Relaxed crystal structures

BiW2S4Cl3 (P312), relaxed in r2SCAN:
{"group": "P312", "cell": {"a": 6.442, "c": 13.761}, "sites": [["Bi", "1a", 0, 0, 0], ["Bi", "1c", "1/3", "2/3", 0], ["W", "1b", 0, 0, 0.5], ["W", "3k", 0.5, 0.5, 0.5], ["S", "2i", "2/3", "1/3", 0.3875], ["S", "6l", 0.1665, 0.3334, 0.6123], ["Cl", "6l", 0.3379, 0.0045, 0.1185]]}

BiW2S4Cl3 (P312), relaxed in r2SCAN:
{"group": "P312", "cell": {"a": 6.443, "c": 13.613}, "sites": [["Bi", "1e", "2/3", "1/3", 0], ["Bi", "1c", "1/3", "2/3", 0], ["W", "1b", 0, 0, 0.5], ["W", "3k", 0.5, 0.5, 0.5], ["S", "2i", "2/3", "1/3", 0.3863], ["S", "6l", 0.1664, 0.3333, 0.6135], ["Cl", "6l", 0.3306, 0.0002, 0.1203]]}

Bi2W4SeS7Cl6 (P3), relaxed in r2SCAN:
{"group": "P3", "cell": {"a": 6.47, "c": 13.63}, "sites": [["Bi", "1c", "2/3", "1/3", 0.0002], ["Bi", "1b", "1/3", "2/3", 0], ["W", "1a", 0, 0, 0.4987], ["W", "3d", 0.4987, 0.5014, 0.4989], ["Se", "1c", "2/3", "1/3", 0.6241], ["S", "1c", "2/3", "1/3", 0.3877], ["S", "3d", 0.1664, 0.3332, 0.6117], ["S", "3d", 0.1668, 0.333, 0.3854], ["Cl", "3d", 0.3317, 0.0002, 0.1196], ["Cl", "3d", 0.6686, 0, 0.8802]]}

BiW2S4Cl2F (P1), relaxed in r2SCAN:
{"group": "P1", "cell": {"a": 6.418, "b": 6.428, "c": 13.153, "alpha": 84.15, "beta": 87.08, "gamma": 120.01}, "sites": [["Bi", "1a", 0.665, 0.32, 0.008], ["Bi", "1a", 0.342, 0.6819, 0.9622], ["W", "1a", 0.0616, 0.0623, 0.4838], ["W", "1a", 0.5619, 0.0623, 0.4837], ["W", "1a", 0.0618, 0.5622, 0.4836], ["W", "1a", 0.5616, 0.562, 0.4838], ["S", "1a", 0.6954, 0.3541, 0.6027], ["S", "1a", 0.1948, 0.3541, 0.603], ["S", "1a", 0.6948, 0.8539, 0.6031], ["S", "1a", 0.1952, 0.8539, 0.603], ["S", "1a", 0.7614, 0.437, 0.3643], ["S", "1a", 0.2617, 0.4369, 0.3646], ["S", "1a", 0.7614, 0.9366, 0.3646], ["S", "1a", 0.2616, 0.9373, 0.3644], ["F", "1a", 0.3222, -0.0682, 0.0558], ["Cl", "1a", 0.0395, 0.3266, 0.1088], ["Cl", "1a", 0.6448, 0.6891, 0.0945], ["Cl", "1a", 0.7725, 0.1033, 0.8705], ["F", "1a", -0.0204, 0.6344, 0.9171], ["Cl", "1a", 0.4231, 0.3629, 0.8598]]}

BiW2Se4Br3 (P312), relaxed in r2SCAN:
{"group": "P312", "cell": {"a": 6.72, "c": 14.325}, "sites": [["Bi", "1e", "2/3", "1/3", 0], ["Bi", "1c", "1/3", "2/3", 0], ["W", "1b", 0, 0, 0.5], ["W", "3k", 0.5001, 0.4999, 0.5], ["Se", "2i", "2/3", "1/3", 0.3849], ["Se", "6l", 0.1664, 0.3334, 0.6148], ["Br", "6l", 0.3293, 0.0002, 0.1226]]}

BiW2Se2S2BrCl2 (P1), relaxed in r2SCAN:
{"group": "P1", "cell": {"a": 6.568, "b": 6.569, "c": 14.081, "alpha": 79.37, "beta": 96, "gamma": 119.99}, "sites": [["Bi", "1a", 0.6667, 0.3333, 0], ["Bi", "1a", 0.3345, 0.6671, 0.0001], ["W", "1a", 0.0147, -0.1844, 0.4892], ["W", "1a", 0.5145, -0.1842, 0.4885], ["W", "1a", 0.0148, 0.3158, 0.4885], ["W", "1a", 0.515, 0.3159, 0.4885], ["S", "1a", 0.6854, 0.1084, 0.5959], ["Se", "1a", 0.186, 0.1032, 0.6109], ["Se", "1a", 0.6855, 0.6029, 0.6109], ["Se", "1a", 0.1854, 0.6029, 0.611], ["Se", "1a", 0.6771, 0.1957, 0.3651], ["S", "1a", 0.178, 0.1902, 0.38], ["S", "1a", 0.6776, 0.6904, 0.38], ["S", "1a", 0.1772, 0.6899, 0.38], ["Cl", "1a", 0.3386, -0.0446, 0.1164], ["Cl", "1a", 0.0032, 0.2895, 0.1158], ["Cl", "1a", 0.6724, 0.6235, 0.1161], ["Br", "1a", 0.6664, 0.0498, 0.8693], ["Br", "1a", -0.0038, 0.7228, 0.8707], ["Cl", "1a", 0.3277, 0.3758, 0.8846]]}

Bi2W4Se5S3Br3Cl3 (P3), relaxed in r2SCAN:
{"group": "P3", "cell": {"a": 6.61, "c": 13.979}, "sites": [["Bi", "1c", "2/3", "1/3", 0.0002], ["Bi", "1b", "1/3", "2/3", 0], ["W", "1a", 0, 0, 0.4823], ["W", "3d", 0.4983, 0.5017, 0.482], ["Se", "1c", "2/3", "1/3", 0.5998], ["Se", "3d", 0.1662, 0.333, 0.6024], ["Se", "1c", "2/3", "1/3", 0.3625], ["S", "3d", 0.1667, 0.3331, 0.3746], ["Cl", "3d", 0.3344, -0.0001, 0.1143], ["Br", "3d", 0.6719, 0.0004, 0.8724]]}

BiW2Se3SBr2Cl (C2), relaxed in r2SCAN:
{"group": "C2", "cell": {"a": 6.646, "b": 11.504, "c": 14.293, "beta": 99.81}, "sites": [["Bi", "2a", 0, 0.4602, 0], ["Bi", "2a", 0, 0.1278, 0], ["W", "2b", 0, 0.0198, 0.5], ["W", "2b", 0, 0.5239, 0.5], ["W", "4c", 0.7448, 0.2682, 0.5], ["S", "4c", 0.5397, 0.187, 0.6084], ["Se", "4c", 0.7921, 0.9365, 0.6174], ["Se", "4c", 0.2938, 0.9366, 0.6174], ["Se", "4c", 0.5431, 0.6868, 0.6175], ["Br", "4c", 0.6173, 0.1287, 0.8736], ["Br", "4c", 0.6169, 0.4582, 0.8741], ["Cl", "4c", 0.6259, 0.7939, 0.8874]]}

BiW2Se3SBr2Cl (C2), relaxed in HSEsol:
{"group": "C2", "cell": {"a": 6.539, "b": 11.318, "c": 14.369, "beta": 100.06}, "sites": [["Bi", "2a", 0, 0.4602, 0], ["Bi", "2a", 0, 0.127, 0], ["W", "2b", 0, 0.0289, 0.5], ["W", "2b", 0, 0.5324, 0.5], ["W", "4c", 0.7453, 0.2774, 0.5], ["S", "4c", 0.5413, 0.1959, 0.6075], ["Se", "4c", 0.7941, 0.9455, 0.6165], ["Se", "4c", 0.2954, 0.9456, 0.6166], ["Se", "4c", 0.5448, 0.6958, 0.6166], ["Br", "4c", 0.6154, 0.1291, 0.8745], ["Br", "4c", 0.6152, 0.4574, 0.8748], ["Cl", "4c", 0.6281, 0.7935, 0.8897]]}

BiW2Se3SBr2Cl (P-1), relaxed in r2SCAN:
{"group": "P-1", "cell": {"a": 6.645, "b": 6.644, "c": 27.701, "alpha": 90.96, "beta": 88.68, "gamma": 119.97}, "sites": [["W", "2i", 0.9079, 0.5856, 0.1222], ["W", "2i", 0.412, 0.0817, 0.1222], ["W", "2i", 0.4117, 0.5928, 0.1221], ["W", "2i", 0.9008, 0.0818, 0.1221], ["S", "2i", 0.5793, 0.9171, 0.0669], ["S", "2i", 0.5705, 0.9201, 0.1772], ["Se", "2i", 0.0803, 0.9179, 0.0625], ["Se", "2i", 0.5788, 0.4165, 0.0625], ["Se", "2i", 0.0798, 0.4169, 0.0625], ["Se", "2i", 0.0705, 0.9216, 0.1818], ["Se", "2i", 0.569, 0.42, 0.1819], ["Se", "2i", 0.07, 0.4203, 0.1819], ["Bi", "2i", 0.5119, 0.3387, 0.3763], ["Bi", "2i", 0.1804, 0.6714, 0.3765], ["Br", "2i", 0.5219, 0.0054, 0.3119], ["Br", "2i", 0.8522, 0.6765, 0.3126], ["Cl", "2i", 0.1841, 0.3371, 0.319], ["Br", "2i", 0.1685, 0.0052, 0.4406], ["Br", "2i", 0.8393, 0.3327, 0.4399], ["Cl", "2i", 0.5078, 0.6732, 0.4338]]}

BiW2Se3SBr2Cl (P1), relaxed in r2SCAN:
{"group": "P1", "cell": {"a": 8.664, "b": 8.754, "c": 14.353, "alpha": 93.65, "beta": 99.83, "gamma": 82.11}, "sites": [["W", "1a", 0, 0, 0.5], ["W", "1a", 0.3714, 0.8784, 0.4987], ["W", "1a", 0.7499, 0.75, 0.5], ["W", "1a", 0.1217, 0.6285, 0.5004], ["W", "1a", 0.5, 0.4999, 0.4995], ["W", "1a", 0.8716, 0.3784, 0.4994], ["W", "1a", 0.2499, 0.25, 0.4998], ["W", "1a", 0.6218, 0.1286, 0.5009], ["S", "1a", 0.2365, 0.0502, 0.6053], ["Se", "1a", 0.6132, 0.9252, 0.6177], ["Se", "1a", 0.9899, 0.8017, 0.6205], ["Se", "1a", 0.3654, 0.6771, 0.6172], ["S", "1a", 0.7358, 0.5505, 0.6057], ["Se", "1a", 0.1137, 0.4256, 0.6177], ["Se", "1a", 0.4891, 0.3025, 0.6203], ["Se", "1a", 0.8655, 0.1771, 0.6179], ["Se", "1a", 0.1732, 0.0359, 0.3791], ["Se", "1a", 0.5513, 0.9116, 0.3821], ["S", "1a", 0.9279, 0.7866, 0.3942], ["Se", "1a", 0.2989, 0.6595, 0.3817], ["Se", "1a", 0.6744, 0.5354, 0.3794], ["Se", "1a", 0.0509, 0.4112, 0.382], ["S", "1a", 0.4283, 0.286, 0.394], ["Se", "1a", 0.799, 0.1597, 0.3824], ["Bi", "1a", 0.0116, 0.1734, 0.9784], ["Bi", "1a", 0.5111, 0.1721, 0.9781], ["Bi", "1a", 0.157, 0.6609, 0.0212], ["Bi", "1a", 0.6576, 0.6615, 0.0208], ["Cl", "1a", 0.1924, 0.1729, 0.8539], ["Cl", "1a", 0.6944, 0.1768, 0.855], ["Cl", "1a", -0.0242, 0.6607, 0.1455], ["Cl", "1a", 0.4745, 0.6578, 0.144], ["Br", "1a", -0.0802, 0.4924, 0.9009], ["Br", "1a", 0.4196, 0.4936, 0.9009], ["Br", "1a", -0.0366, 0.8673, 0.8918], ["Br", "1a", 0.4728, 0.8672, 0.8871], ["Br", "1a", 0.2492, 0.3414, 0.0983], ["Br", "1a", 0.7488, 0.3408, 0.0983], ["Br", "1a", 0.2048, -0.0334, 0.108], ["Br", "1a", 0.6961, -0.033, 0.1116]]}
